Relaxed surfaces of SrO2 (C2/c)

Miller indices refer to the conventional cell with roughly a = 7.4 Å, b = 3.7 Å, c = 7.2 Å, beta = 119.6°. A slab's termination, or an adsorbate's site, needn't be the most stable one. Unless it was free, the lattice is the bulk crystal's, which may come from another functional.

A (10-1) slab (20 O and 10 Sr atoms), relaxed in r2SCAN:
30
Lattice="3.7397 0 0 0 7.398 0 0 0 29.4016" pbc="T T F"
O 1.216 2.504 7.697
O 0.654 6.203 7.697
Sr 3.091 0.885 8.382
Sr 2.519 4.584 8.382
O 0.684 2.929 9.036
O 1.186 6.628 9.036
O 2.529 0.751 10.869
O 3.08 4.45 10.869
Sr 1.209 2.825 11.528
Sr 0.661 6.524 11.528
O 3.086 1.201 12.181
O 2.523 4.9 12.181
O 0.657 2.706 14.044
O 1.213 6.406 14.044
Sr 2.533 1.08 14.701
Sr 3.077 4.779 14.701
O 1.213 3.153 15.357
O 0.657 6.852 15.357
O 3.086 0.96 17.221
O 2.523 4.659 17.221
Sr 0.661 3.035 17.874
Sr 1.209 6.734 17.874
O 2.529 1.41 18.533
O 3.08 5.109 18.533
O 1.186 2.931 20.366
O 0.684 6.63 20.366
Sr 3.091 1.276 21.019
Sr 2.519 4.975 21.019
O 0.654 3.356 21.705
O 1.216 7.055 21.705
